Relaxed surfaces of Nb5Si2As (I4/mcm)

Miller indices refer to the conventional cell with roughly a = 6.6 Å, c = 12.0 Å. A slab's termination, or an adsorbate's site, needn't be the most stable one. Unless it was free, the lattice is the bulk crystal's, which may come from another functional.

A (213) slab (20 As, 100 Nb and 40 Si atoms), relaxed in r2SCAN:
160
Lattice="14.765 0 0 -2.953 14.8399 0 0 0 26.6254" pbc="T T F"
Nb 11.815 14.673 7.562
Si 6.998 0.69 8.122
Si 10.608 0.677 8.117
As 8.852 4.155 8.08
Si 5.514 8.125 8.122
Si 9.184 8.092 8.132
As 7.406 11.594 8.086
Nb 4.576 5.721 8.39
Nb 3.117 13.115 8.378
Si 1.92 1.213 8.478
Nb -0.063 2.936 8.498
Nb -1.534 10.438 8.542
Nb 4.471 0.791 8.639
Si 12.895 1.15 8.583
Nb 2.967 8.221 8.608
Si 0.386 8.547 8.589
Si 11.491 8.535 8.597
Nb 1.045 6.009 8.688
Nb -0.558 13.472 8.654
Nb 11.262 3.168 8.847
Nb 6.402 3.318 8.757
Nb 10.665 6.03 8.846
Nb 9.808 10.572 8.845
Nb 4.934 10.751 8.752
Nb 9.249 13.48 8.763
Nb 7.35 6.368 8.912
Nb 5.869 13.778 8.921
As 13.218 5.065 9
As 11.712 12.477 9.034
Nb 2.927 3.56 9.22
Nb 1.453 10.933 9.22
Nb 7.371 9.262 9.63
Nb 8.838 1.831 9.651
Nb -1.48 7.466 10.234
Nb 0.011 0.067 10.316
As 2.968 5.952 10.45
As 1.472 13.358 10.4
Si 1.115 2.422 10.646
Si 4.766 2.423 10.581
Si 3.295 9.84 10.577
Nb 11.34 0.378 10.748
Nb 8.858 4.69 10.728
Si -0.367 9.827 10.663
Nb 7.388 12.116 10.74
Nb 6.398 0.381 10.79
Nb 4.933 7.806 10.792
Nb 9.863 7.795 10.753
Nb 13.28 2.653 10.881
Nb 11.811 10.041 10.915
Nb 0.468 4.987 11.098
Nb 5.436 4.952 11.079
Nb -1.025 12.411 11.105
Nb 3.96 12.372 11.078
Nb 2.934 0.643 11.161
Si 10.687 2.841 11.24
Si 7.05 2.881 11.231
Nb 1.462 8.066 11.17
Si 5.579 10.303 11.222
Si 9.212 10.261 11.235
Nb 11.807 5.253 11.459
Nb 10.332 12.665 11.473
As 7.401 6.837 11.554
As 5.925 14.263 11.554
Nb 2.951 3.502 12.134
Nb 1.475 10.932 12.125
As 13.297 0.263 12.702
As 11.834 7.685 12.679
Nb 8.855 1.845 12.774
Nb 7.377 9.265 12.769
Si 9.963 4.233 13.048
Si 13.612 4.177 12.991
Si 12.141 11.596 12.999
Nb 5.399 2.09 13.136
Nb 2.966 6.413 13.075
Nb 3.923 9.511 13.13
Si 8.484 11.65 13.05
Nb 1.492 13.829 13.057
Nb 0.49 2.12 13.15
Nb -0.985 9.54 13.172
Nb 7.38 4.409 13.315
Nb 5.909 11.825 13.31
Nb -0.491 6.694 13.453
Nb 9.366 6.724 13.496
Nb -1.966 14.114 13.475
Nb 7.89 14.144 13.489
Nb 11.797 2.406 13.569
Si 1.147 4.638 13.627
Si 4.804 4.584 13.575
Nb 10.322 9.821 13.551
Si 3.325 12.001 13.577
Si -0.324 12.057 13.635
As 2.944 1.131 13.923
Nb 5.911 6.97 13.856
As 1.455 8.549 13.946
Nb 4.433 14.389 13.852
Nb 11.813 5.302 14.501
Nb 10.338 12.732 14.491
As 7.364 1.971 15.072
As 5.888 9.397 15.071
Nb 2.956 3.569 15.153
Nb 1.481 10.981 15.167
Si 7.709 5.932 15.404
Si 4.076 5.973 15.391
Si 2.602 13.393 15.386
Si 6.239 13.354 15.395
Nb 13.307 0.752 15.464
Nb -0.451 3.824 15.521
Nb 9.328 3.863 15.547
Nb 11.827 8.168 15.455
Nb -1.945 11.247 15.528
Nb 7.853 11.282 15.546
Nb 1.478 6.193 15.711
Nb 0.009 13.581 15.744
Nb 9.843 1.014 15.836
Nb 8.355 8.428 15.833
Nb 4.901 1.016 15.878
Nb 5.901 4.118 15.885
Nb 3.425 8.44 15.872
Nb 4.431 11.544 15.897
Si -1.109 6.408 15.962
Si 9.993 6.394 16.048
Si -2.592 13.812 15.979
Si 8.523 13.811 16.044
As 11.816 2.876 16.226
As 10.321 10.282 16.176
Nb 1.466 1.328 16.309
Nb 0.004 8.768 16.391
Nb 5.917 6.972 16.996
Nb 4.45 14.403 16.975
Nb 11.835 5.301 17.406
Nb 10.361 12.675 17.405
As 1.576 3.757 17.592
As 0.07 11.169 17.626
Nb 7.419 2.456 17.704
Nb 5.939 9.866 17.713
Nb 3.481 5.662 17.78
Nb 2.624 10.205 17.779
Nb 2.027 13.066 17.778
Nb 4.039 2.754 17.863
Nb 8.354 5.483 17.874
Nb 12.243 10.226 17.937
Nb 6.887 12.916 17.869
Si 3.347 0.244 18.043
Nb 11.77 0.603 17.986
Nb 13.846 2.762 17.972
Si 1.798 7.7 18.028
Si 12.903 7.687 18.037
Nb 10.322 8.013 18.017
Si 14.321 0.181 18.148
Nb 0.058 5.796 18.084
Nb -1.414 13.298 18.127
Nb 10.171 3.119 18.247
Nb 8.713 10.514 18.236
Si 5.633 0.717 18.509
Si 9.244 0.704 18.504
As 5.883 4.64 18.54
Si 4.104 8.142 18.494
Si 7.775 8.109 18.503
As 4.437 12.079 18.545
Nb 1.473 1.562 19.064

A (211) slab (16 As, 80 Nb and 32 Si atoms), relaxed in r2SCAN:
128
Lattice="12.0182 0 0 1.3589 15.0697 0 0 0 26.2446" pbc="T T F"
Si 2.063 8.878 7.636
Nb 4.405 9.95 7.606
Si 1.299 1.339 7.742
Si 10.86 6.911 7.665
Si 11.525 14.415 7.689
Nb 10.773 1.801 8.126
As 5.931 7.606 8.058
Nb 11.488 9.375 8.164
As 6.591 15.023 8.152
Nb 7.908 0.264 8.568
Nb 3.936 5.746 8.609
Nb 8.611 7.837 8.56
Nb 4.786 13.044 8.586
Nb 7.22 5.226 8.821
Nb 7.861 12.691 8.836
Nb 1.203 6.603 8.875
Nb 1.89 14.122 8.875
Nb 1.166 3.685 8.996
Nb 1.957 11.189 8.986
As 8.574 2.85 9.104
As 9.264 10.362 9.146
Nb 10.301 4.922 9.23
Nb 10.957 12.452 9.266
Nb 6.641 9.894 9.424
Nb 6.02 2.212 9.531
Si 3.597 3.294 9.578
Nb 2.979 0.756 9.738
Nb 3.701 8.335 9.744
Si 1.169 8.943 9.943
Si 4.272 10.85 9.908
Si 0.447 1.395 9.954
Nb 10.231 0.107 10.287
Nb 10.927 7.668 10.268
Si 5.435 4.6 10.498
Si 8.651 6.397 10.563
Si 6.144 12.161 10.638
Si 9.316 13.921 10.587
Nb 6.107 7.112 10.783
Nb 6.783 14.651 10.831
As 12.354 5.214 11.003
As 13.032 12.731 10.991
Nb 3.08 5.447 11.217
Nb 10.769 2.929 11.263
Nb 11.467 10.465 11.276
Nb 3.747 13.012 11.293
Nb 1.835 2.757 11.646
Nb 7.814 4.157 11.568
Nb 8.51 11.69 11.596
Nb 7.831 1.297 11.695
Nb 8.509 8.823 11.694
Nb 2.485 10.296 11.725
Nb 4.768 2.551 12.049
Nb 0.575 0.014 12.132
Nb 1.257 7.566 12.132
Nb 5.467 10.074 12.124
As 3.303 0.27 12.433
As 3.973 7.781 12.425
Nb 10.23 5.861 12.568
Nb 10.912 13.402 12.586
Si 10.864 8.389 12.745
Si 10.169 0.854 12.775
Si 7.701 6.529 12.758
Si 8.387 14.064 12.804
Nb 5.438 5.298 13.077
Nb 6.125 12.829 13.168
Si 3.176 4.063 13.441
Si 12.054 2.203 13.47
Si 12.717 9.737 13.5
Si 3.863 11.598 13.486
Nb 0.651 4.725 13.659
Nb 1.333 12.266 13.676
As 6.901 2.787 13.812
As 7.59 10.346 13.82
Nb 9.629 3.043 14.113
Nb 6.096 8.053 14.12
Nb 10.306 10.561 14.113
Nb 5.436 0.506 14.196
Nb 2.374 1.76 14.549
Nb 9.078 7.831 14.52
Nb 8.369 0.3 14.599
Nb 3.053 6.437 14.649
Nb 3.055 9.304 14.55
Nb 3.749 13.969 14.677
Nb 11.454 0.128 14.981
Nb 7.816 5.115 14.952
Nb 12.115 7.661 14.969
Nb 8.483 12.679 15.028
As 11.227 12.913 15.242
As 10.55 5.395 15.254
Nb 4.78 3.475 15.413
Nb 5.456 11.015 15.461
Si 5.419 5.965 15.606
Si 2.247 4.205 15.657
Si 2.912 11.73 15.682
Si 6.129 13.526 15.747
Nb 11.992 2.95 15.958
Nb 12.655 10.459 15.976
Si 9.757 1.661 16.291
Si 7.291 7.277 16.336
Si 10.394 9.183 16.302
Nb 7.225 2.301 16.507
Nb 7.863 9.791 16.5
Nb 4.184 0.845 16.714
Si 7.966 14.833 16.666
Nb 4.922 8.232 16.82
Nb 0.606 5.674 16.978
Nb 1.262 13.205 17.015
As 1.63 0.207 17.14
As 2.299 7.764 17.099
Nb 10.397 14.441 17.249
Nb 9.606 6.937 17.259
Nb 9.673 4.005 17.37
Nb 3.702 5.435 17.409
Nb 10.36 11.524 17.37
Nb 4.343 12.9 17.424
Nb 7.627 12.381 17.635
Nb 2.296 2.793 17.677
Nb 6.777 5.082 17.659
Nb 2.952 10.289 17.685
Nb 11.45 1.255 18.119
As 4.972 3.103 18.093
Nb 12.094 8.752 18.081
As 5.632 10.521 18.186
Si 8.905 1.718 18.503
Si 12.056 3.712 18.555
Nb 7.158 8.177 18.639
Si 9.5 9.248 18.609
Si 12.721 11.215 18.58
